Relaxed structures from a DFT study of tBuNH2 adsorbed on bare Cu(111)

They can include metastable forms and reference structures, such as a clean host or a free molecule. Learned potentials proposed many of the starting structures, and made any amorphous part.

A slab (C4Cu64H11N), relaxed in r2SCAN+rVV10 with the first 32 atoms held:
80
Lattice="10.07 0 0 -5.035 8.7209 0 0 0 27" pbc="T T F"
Cu 0 1.454 5
Cu 2.518 1.454 5
Cu 5.035 1.454 5
Cu 7.553 1.454 5
Cu -1.259 3.634 5
Cu 1.259 3.634 5
Cu 3.776 3.634 5
Cu 6.294 3.634 5
Cu -2.518 5.814 5
Cu 0 5.814 5
Cu 2.518 5.814 5
Cu 5.035 5.814 5
Cu -3.776 7.994 5
Cu -1.259 7.994 5
Cu 1.259 7.994 5
Cu 3.776 7.994 5
Cu 1.259 0.727 7.056
Cu 3.776 0.727 7.056
Cu 6.294 0.727 7.056
Cu 8.811 0.727 7.056
Cu 0 2.907 7.056
Cu 2.518 2.907 7.056
Cu 5.035 2.907 7.056
Cu 7.553 2.907 7.056
Cu -1.259 5.087 7.056
Cu 1.259 5.087 7.056
Cu 3.776 5.087 7.056
Cu 6.294 5.087 7.056
Cu -2.518 7.267 7.056
Cu 0 7.267 7.056
Cu 2.518 7.267 7.056
Cu 5.035 7.267 7.056
Cu 2.478 0.02 9.085
Cu 5 0.022 9.089
Cu 7.519 0.021 9.092
Cu 10.035 0.021 9.092
Cu 1.222 2.201 9.092
Cu 3.74 2.2 9.096
Cu 6.257 2.202 9.1
Cu 8.777 2.2 9.092
Cu -0.037 4.404 9.132
Cu 2.482 4.381 9.093
Cu 5.001 4.382 9.095
Cu 7.516 4.38 9.089
Cu -1.277 6.552 9.126
Cu 1.203 6.552 9.132
Cu 3.74 6.563 9.092
Cu 6.257 6.566 9.085
Cu -0.045 1.475 11.124
Cu 2.473 1.477 11.13
Cu 4.989 1.484 11.136
Cu 7.508 1.48 11.137
Cu -1.323 3.642 11.105
Cu 1.229 3.641 11.11
Cu 3.74 3.656 11.125
Cu 6.246 3.659 11.136
Cu -2.59 5.836 11.095
Cu 2.497 5.838 11.109
Cu 4.993 5.842 11.13
Cu -3.82 8.021 11.126
Cu -1.313 8.047 11.095
Cu 1.22 8.047 11.105
Cu 3.735 8.024 11.123
Cu -0.031 5.833 11.314
H 2.426 5.894 13.445
N -0.309 5.984 13.394
H 1.224 3.721 13.45
H -1.232 5.565 13.512
H -0.455 6.987 13.513
H -0.259 3.497 14.392
C 0.716 3.993 14.384
C 1.926 6.188 14.376
H 1.824 7.277 14.371
C 0.575 5.502 14.503
H 1.31 3.602 15.211
H 2.575 5.904 15.206
C -0.081 5.869 15.836
H -1.064 5.399 15.928
H -0.206 6.951 15.924
H 0.534 5.53 16.672

A slab (C4Cu64H11N), relaxed in r2SCAN+rVV10 with the first 32 atoms held:
80
Lattice="10.07 0 0 -5.035 8.7209 0 0 0 27" pbc="T T F"
Cu 0 1.454 5
Cu 2.518 1.454 5
Cu 5.035 1.454 5
Cu 7.553 1.454 5
Cu -1.259 3.634 5
Cu 1.259 3.634 5
Cu 3.776 3.634 5
Cu 6.294 3.634 5
Cu -2.518 5.814 5
Cu 0 5.814 5
Cu 2.518 5.814 5
Cu 5.035 5.814 5
Cu -3.776 7.994 5
Cu -1.259 7.994 5
Cu 1.259 7.994 5
Cu 3.776 7.994 5
Cu 1.259 0.727 7.056
Cu 3.776 0.727 7.056
Cu 6.294 0.727 7.056
Cu 8.811 0.727 7.056
Cu 0 2.907 7.056
Cu 2.518 2.907 7.056
Cu 5.035 2.907 7.056
Cu 7.553 2.907 7.056
Cu -1.259 5.087 7.056
Cu 1.259 5.087 7.056
Cu 3.776 5.087 7.056
Cu 6.294 5.087 7.056
Cu -2.518 7.267 7.056
Cu 0 7.267 7.056
Cu 2.518 7.267 7.056
Cu 5.035 7.267 7.056
Cu 2.481 0.02 9.096
Cu 4.998 0.021 9.099
Cu 7.517 0.02 9.093
Cu 10.032 0.021 9.092
Cu 1.223 2.2 9.092
Cu 3.74 2.204 9.094
Cu 6.257 2.202 9.093
Cu 8.773 2.224 9.135
Cu -0.055 4.371 9.126
Cu 2.482 4.384 9.09
Cu 4.998 4.384 9.09
Cu 7.534 4.37 9.129
Cu -1.296 6.562 9.087
Cu 1.228 6.561 9.087
Cu 3.74 6.561 9.095
Cu 6.253 6.56 9.085
Cu -0.03 1.462 11.111
Cu 2.479 1.477 11.126
Cu 4.981 1.478 11.127
Cu 7.491 1.462 11.109
Cu 1.239 3.658 11.104
Cu 3.731 3.662 11.133
Cu 6.224 3.659 11.108
Cu 2.473 5.84 11.131
Cu 4.989 5.841 11.129
Cu -2.574 5.867 11.095
Cu -0.036 5.867 11.092
Cu -3.822 8.017 11.13
Cu -1.306 8.023 11.135
Cu 1.213 8.019 11.132
Cu 3.731 8.015 11.124
Cu -1.304 3.645 11.317
H -0.192 1.459 13.448
N -1.268 3.974 13.399
H 7.399 1.634 13.476
H -0.421 4.532 13.505
H -2.037 4.633 13.523
C -0.126 2.041 14.376
C 7.444 2.207 14.411
H 0.818 2.594 14.358
H 6.582 2.88 14.431
C -1.318 2.975 14.513
H -0.098 1.336 15.208
H 7.352 1.503 15.24
C -1.248 3.73 15.842
H -0.319 4.3 15.917
H -2.088 4.423 15.94
H -1.286 3.033 16.681

A slab (C4Cu64H11N), relaxed in rev-vdW-DF2 with the first 32 atoms held:
80
Lattice="10.204 0 0 -5.102 8.8369 0 0 0 27.3591" pbc="T T F"
Cu 0 1.473 5.066
Cu 2.551 1.473 5.066
Cu 5.102 1.473 5.066
Cu 7.653 1.473 5.066
Cu -1.276 3.682 5.066
Cu 1.276 3.682 5.066
Cu 3.826 3.682 5.066
Cu 6.378 3.682 5.066
Cu -2.551 5.891 5.066
Cu 0 5.891 5.066
Cu 2.551 5.891 5.066
Cu 5.102 5.891 5.066
Cu -3.826 8.1 5.066
Cu -1.276 8.1 5.066
Cu 1.276 8.1 5.066
Cu 3.826 8.1 5.066
Cu 1.276 0.737 7.15
Cu 3.826 0.737 7.15
Cu 6.378 0.737 7.15
Cu 8.928 0.737 7.15
Cu 0 2.946 7.15
Cu 2.551 2.946 7.15
Cu 5.102 2.946 7.15
Cu 7.653 2.946 7.15
Cu -1.276 5.155 7.15
Cu 1.276 5.155 7.15
Cu 3.826 5.155 7.15
Cu 6.378 5.155 7.15
Cu -2.551 7.364 7.15
Cu 0 7.364 7.15
Cu 2.552 7.364 7.15
Cu 5.102 7.364 7.15
Cu 2.513 0.018 9.203
Cu 5.07 0.02 9.207
Cu 7.622 0.019 9.209
Cu 10.171 0.019 9.212
Cu 1.241 2.228 9.209
Cu 3.793 2.227 9.214
Cu 6.344 2.229 9.219
Cu 8.897 2.227 9.21
Cu 2.519 4.437 9.209
Cu 5.07 4.439 9.214
Cu 7.619 4.436 9.207
Cu -1.291 6.636 9.245
Cu 3.794 6.649 9.209
Cu 6.343 6.651 9.203
Cu -0.035 4.462 9.252
Cu 1.22 6.637 9.252
Cu -2.62 5.909 11.24
Cu -1.325 8.151 11.24
Cu -0.04 1.492 11.272
Cu 2.51 1.493 11.279
Cu 5.061 1.5 11.285
Cu 7.613 1.496 11.285
Cu -1.334 3.687 11.252
Cu 1.251 3.686 11.253
Cu 3.794 3.701 11.274
Cu 6.334 3.704 11.285
Cu 2.535 5.911 11.252
Cu 5.064 5.916 11.279
Cu -3.866 8.123 11.275
Cu 1.242 8.149 11.251
Cu 3.79 8.126 11.272
Cu -0.023 5.905 11.475
N -0.321 6.081 13.581
H 1.152 3.775 13.661
H -1.265 5.684 13.685
H 2.412 5.95 13.662
H -0.443 7.098 13.684
H -0.344 3.586 14.613
C 0.648 4.066 14.6
C 1.909 6.242 14.601
H 1.832 7.341 14.615
C 0.536 5.584 14.709
H 1.238 3.665 15.437
H 2.55 5.929 15.438
C -0.134 5.972 16.036
H -1.135 5.52 16.117
H -0.239 7.065 16.117
H 0.466 5.624 16.889

A slab (C4Cu64H11N), relaxed in vdW-DF2 with the first 32 atoms held:
80
Lattice="10.6168 0 0 -5.3084 9.1944 0 0 0 28.4661" pbc="T T F"
Cu 0 1.533 5.271
Cu 2.655 1.533 5.271
Cu 5.308 1.533 5.271
Cu 7.963 1.533 5.271
Cu -1.327 3.831 5.271
Cu 1.327 3.831 5.271
Cu 3.981 3.831 5.271
Cu 6.636 3.831 5.271
Cu -2.655 6.13 5.271
Cu 0 6.13 5.271
Cu 2.655 6.13 5.271
Cu 5.308 6.13 5.271
Cu -3.981 8.428 5.271
Cu -1.327 8.428 5.271
Cu 1.327 8.428 5.271
Cu 3.981 8.428 5.271
Cu 1.327 0.766 7.439
Cu 3.981 0.766 7.439
Cu 6.636 0.766 7.439
Cu 9.289 0.766 7.439
Cu 0 3.065 7.439
Cu 2.655 3.065 7.439
Cu 5.308 3.065 7.439
Cu 7.963 3.065 7.439
Cu -1.327 5.363 7.439
Cu 1.327 5.363 7.439
Cu 3.981 5.363 7.439
Cu 6.636 5.363 7.439
Cu -2.655 7.662 7.439
Cu 0 7.662 7.439
Cu 2.655 7.662 7.439
Cu 5.308 7.662 7.439
Cu 2.626 0.013 9.572
Cu 5.287 0.014 9.576
Cu 7.943 0.013 9.577
Cu 10.594 0.013 9.584
Cu 1.302 2.31 9.576
Cu 3.958 2.311 9.585
Cu 6.611 2.313 9.589
Cu 9.269 2.31 9.578
Cu -0.025 4.641 9.634
Cu 2.633 4.61 9.576
Cu 5.287 4.612 9.585
Cu 7.94 4.61 9.577
Cu -1.33 6.898 9.624
Cu 1.278 6.897 9.633
Cu 3.959 6.912 9.576
Cu 6.611 6.914 9.573
Cu -0.022 1.541 11.737
Cu 2.63 1.544 11.745
Cu 7.942 1.546 11.747
Cu 5.285 1.551 11.748
Cu -1.371 3.823 11.712
Cu 1.325 3.82 11.708
Cu 3.967 3.839 11.74
Cu 6.608 3.843 11.749
Cu -2.711 6.137 11.701
Cu 2.664 6.138 11.707
Cu 5.287 6.145 11.744
Cu -4.003 8.441 11.74
Cu 3.963 8.443 11.737
Cu -1.362 8.476 11.699
Cu 1.315 8.473 11.71
Cu 0.005 6.128 11.969
N -0.303 6.34 14.209
H -1.257 5.983 14.301
H -0.386 7.356 14.291
H 1.079 3.964 14.368
H 2.436 6.118 14.357
H -0.428 3.854 15.29
C 0.578 4.286 15.285
C 1.935 6.433 15.276
H 1.895 7.527 15.28
C 0.524 5.823 15.376
H 1.128 3.878 16.136
H 2.545 6.111 16.123
C -0.151 6.257 16.702
H -1.162 5.847 16.776
H -0.215 7.346 16.767
H 0.424 5.899 17.56
